Relaxed surfaces of NdRhO3 (Cmcm)

Miller indices refer to the conventional cell with roughly a = 3.3 Å, b = 9.9 Å, c = 7.5 Å. A slab's termination, or an adsorbate's site, needn't be the most stable one. Unless it was free, the lattice is the bulk crystal's, which may come from another functional.

A (130) slab (10 Nd, 30 O and 10 Rh atoms), relaxed in r2SCAN:
50
Lattice="6.8907 0 0 0 7.5298 0 0 0 25.9059" pbc="T T F"
Nd 1.685 1.882 7.85
O 4.015 1.882 7.811
O 6.569 0.335 8.186
O 6.569 3.43 8.186
Rh 4.533 0.044 8.452
Rh 4.533 3.721 8.452
O 2.452 4.036 8.618
O 2.452 7.259 8.618
Nd 0.634 5.647 8.842
O 5.163 5.647 8.878
Nd 6.211 1.882 10.037
O 1.669 1.882 10.106
O 4.237 0.339 10.409
O 4.237 3.426 10.409
Rh 2.201 0 10.668
Rh 2.201 3.765 10.668
O 0.178 4.142 10.903
O 0.178 7.152 10.903
O 2.781 5.647 11.184
Nd 5.155 5.647 11.216
Nd 3.884 1.882 12.395
O 6.223 1.882 12.395
O 1.941 0.348 12.742
O 1.941 3.417 12.742
Rh 6.776 0 12.953
Rh 6.776 3.765 12.953
O 4.719 4.113 13.164
O 4.719 7.182 13.164
O 0.437 5.647 13.511
Nd 2.776 5.647 13.511
Nd 1.505 1.882 14.69
O 3.88 1.882 14.722
O 6.483 0.377 15.003
O 6.483 3.387 15.003
Rh 4.46 0 15.238
Rh 4.46 3.764 15.238
O 2.424 4.104 15.497
O 2.424 7.191 15.497
O 4.992 5.647 15.8
Nd 0.45 5.647 15.869
O 1.498 1.882 17.028
Nd 6.027 1.882 17.064
O 4.209 0.271 17.288
O 4.209 3.494 17.288
Rh 2.127 3.808 17.454
Rh 2.127 7.486 17.454
O 0.091 4.1 17.72
O 0.091 7.194 17.72
O 2.646 5.647 18.095
Nd 4.976 5.647 18.056

A (131) slab (10 Nd, 30 O and 10 Rh atoms), relaxed in r2SCAN with the first 19 atoms held:
50
Lattice="6.8907 0 0 2.3353 7.8722 0 0 0 25.873" pbc="T T F"
O 1.941 5.602 11.261
Nd 2.772 3.217 11.417
O 7.322 3.23 11.375
Rh 6.776 5.192 11.392
Nd 3.889 7.168 11.368
O 6.229 7.155 11.41
O 4.719 4.783 11.523
O 6.497 0.654 12.153
Rh 4.44 0.921 12.49
O 2.384 1.188 12.828
O 6.497 4.932 13.458
Nd 7.327 2.547 13.613
O 4.987 2.56 13.571
Rh 4.44 4.522 13.589
O 3.894 6.485 13.606
Nd 8.444 6.498 13.564
O 2.384 4.113 13.72
O 6.497 7.857 14.35
Rh 2.105 0.251 14.687
O 3.941 2.117 7.925
Rh 2.019 2.453 8.341
O 6.955 2.563 8.57
Nd 3.962 0.063 9.104
Nd 5.167 3.972 9.059
O 4.222 6.293 9.136
O 2.807 4.012 9.203
O 8.594 7.826 9.221
Rh 2.174 5.927 9.302
O 7.033 5.534 9.351
O 1.861 1.369 9.98
Rh 6.713 1.586 10.299
O 4.683 1.86 10.638
O 6.983 0.511 15.011
O 4.126 4.295 15.661
O 2.605 1.889 15.789
Nd 4.974 1.891 15.79
Rh 2.08 3.854 15.776
O 8.497 5.847 15.838
O 6.939 3.472 15.928
Nd 6.182 5.91 15.948
O 4.187 7.204 16.653
Rh 8.993 7.59 16.925
O 6.98 7.855 17.169
O 1.78 3.54 17.839
Nd 3.673 4.961 17.843
Nd 2.644 1.238 17.947
Rh 6.586 3.154 17.903
O 4.55 2.774 18.049
O 7.182 1.242 18.06
O 5.897 5.075 18.072

A (131) slab (20 Nd, 60 O and 20 Rh atoms), relaxed in r2SCAN:
100
Lattice="8.2113 0 0 -3.9194 13.2123 0 0 0 26.5034" pbc="T T F"
Rh 3.785 1.663 8.116
O 2.913 3.332 8.148
O 0.706 10.351 8.096
O 3.331 7.392 8.74
O 8.018 0.246 8.793
O 5.352 0.804 8.786
O 5.949 6.796 8.813
Nd -2.126 11.929 8.799
O 0.364 3.204 8.88
Nd 4.116 5.294 8.94
Nd -0.255 5.487 8.869
O -1.652 9.704 8.878
Nd 2.156 11.755 8.894
Rh 7.025 2.052 8.966
O 6.029 3.912 9.03
Rh 4.962 8.602 9.001
O 4.085 10.499 9.039
O 2.514 1.12 9.572
O 0.359 7.679 9.694
Rh 2.049 3.174 9.942
Rh 0.051 9.766 9.865
O 1.767 5.18 10.236
O -0.192 11.794 10.242
Nd 2.448 7.467 10.817
O 6.551 2.224 10.925
O 1.875 9.75 10.922
Nd 0.469 0.807 11.035
O 3.867 3.025 10.983
O -0.877 5.187 11.049
O 4.552 8.848 10.95
O -2.789 11.773 11.018
Nd 4.56 0.72 11.077
Rh 5.618 4.092 11.081
Nd -1.554 7.457 11.082
Rh 3.685 10.721 11.086
O 4.592 5.912 11.192
O 2.703 12.553 11.211
O 1.129 3.102 11.828
O -0.848 9.683 11.847
Rh -1.116 11.734 12.135
Rh 0.824 5.158 12.156
O 2.494 0.574 12.487
O 0.496 7.18 12.523
O 5.252 4.283 13.149
Nd 3.208 2.836 13.223
O 2.542 5.072 13.227
Rh 4.251 6.148 13.239
Nd 1.263 9.435 13.178
O 3.325 10.896 13.159
O 0.633 11.687 13.182
O 8.002 0.611 13.276
Nd 7.335 2.847 13.281
O 5.991 7.209 13.322
O 3.299 8 13.344
Nd 5.361 9.46 13.325
Rh 2.373 12.748 13.264
O 5.291 1.401 13.354
O -0.162 5.109 14.016
O -2.083 11.716 13.981
Rh 1.508 0.526 14.347
Rh -0.471 7.162 14.368
O 1.204 2.582 14.675
O -0.739 9.213 14.656
O 3.921 6.343 15.292
O 2.032 12.984 15.311
Rh 4.925 1.592 15.422
Nd 5.984 4.964 15.427
Rh 2.939 8.175 15.418
Nd -0.033 11.439 15.421
O 3.209 0.496 15.455
O 6.676 2.659 15.52
Nd 1.863 4.877 15.468
O 1.202 7.123 15.485
O 3.993 3.46 15.579
O 4.749 9.146 15.582
O 2.072 10.048 15.553
Nd 4.176 11.429 15.687
O 0.565 0.503 16.267
O -1.396 7.102 16.262
Rh 0.283 2.51 16.561
Rh -1.638 9.13 16.639
O -1.946 11.217 16.809
O -0.182 4.564 16.931
O 4.514 1.772 17.474
Rh 3.518 3.631 17.537
O 2.539 8.397 17.465
Rh 1.662 10.294 17.503
Nd 2.588 0.197 17.635
Nd 6.427 0.39 17.564
O 1.968 2.48 17.624
Nd 4.468 7.141 17.61
O 0.065 9.192 17.625
O 5.192 4.879 17.718
O 2.525 5.437 17.711
Nd 0.538 6.967 17.704
O 0.675 12.1 17.691
O 3.293 11.504 17.764
O -0.581 2.351 18.356
Rh 6.758 4.02 18.388
O -2.293 8.545 18.407

A (130) slab (16 Nd, 48 O and 16 Rh atoms), relaxed in r2SCAN with the first 28 atoms held:
80
Lattice="6.8907 0 0 0 7.5298 0 0 0 32.7957" pbc="T T F"
O 4.719 4.118 13.198
O 4.719 7.176 13.198
O 0.431 5.647 13.509
Nd 2.772 5.647 13.553
Nd 1.554 1.882 14.65
O 3.894 1.882 14.694
O 6.497 0.354 15.005
O 6.497 3.411 15.005
Rh 4.44 0 15.25
Rh 4.44 3.765 15.25
O 2.384 4.118 15.494
O 2.384 7.176 15.494
Nd 0.436 5.647 15.849
O 4.987 5.647 15.805
Nd 6.109 1.882 16.946
O 1.559 1.882 16.99
O 4.161 0.354 17.302
O 4.161 3.411 17.302
Rh 2.105 0 17.546
Rh 2.105 3.765 17.546
O 0.049 4.118 17.791
O 0.049 7.176 17.791
O 2.652 5.647 18.102
Nd 4.992 5.647 18.146
Nd 3.774 1.882 19.243
O 6.114 1.882 19.287
O 1.826 0.354 19.598
O 1.826 3.411 19.598
O 4.018 1.882 7.819
Nd 1.688 1.882 7.853
O 6.57 0.334 8.194
O 6.57 3.43 8.194
Rh 4.534 0.043 8.461
Rh 4.534 3.722 8.461
O 2.452 4.038 8.621
O 2.452 7.257 8.621
Nd 0.633 5.647 8.853
O 5.161 5.647 8.894
Nd 6.219 1.882 10.041
O 1.671 1.882 10.109
O 4.237 0.336 10.416
O 4.237 3.429 10.416
Rh 2.198 3.768 10.673
Rh 2.198 7.526 10.673
O 0.17 4.141 10.911
O 0.17 7.154 10.911
O 2.774 5.647 11.202
Nd 5.144 5.647 11.231
Nd 3.895 1.882 12.376
O 6.228 1.882 12.407
O 1.943 0.348 12.732
O 1.943 3.417 12.732
Rh 6.776 3.769 12.958
Rh 6.776 7.525 12.958
Rh 6.661 0.004 19.837
Rh 6.661 3.761 19.837
O 4.602 4.113 20.064
O 4.602 7.182 20.064
O 0.318 5.647 20.389
Nd 2.651 5.647 20.42
Nd 1.402 1.882 21.565
O 3.772 1.882 21.594
O 6.375 0.376 21.885
O 6.375 3.389 21.885
Rh 4.348 0.004 22.123
Rh 4.348 3.761 22.123
O 2.309 4.101 22.379
O 2.309 7.194 22.379
O 4.874 5.647 22.686
Nd 0.327 5.647 22.754
O 1.385 1.882 23.901
Nd 5.913 1.882 23.942
O 4.093 0.273 24.175
O 4.093 3.492 24.175
Rh 2.011 3.808 24.335
Rh 2.011 7.487 24.335
O 6.866 4.099 24.601
O 6.866 7.195 24.601
Nd 4.858 5.647 24.943
O 2.527 5.647 24.976
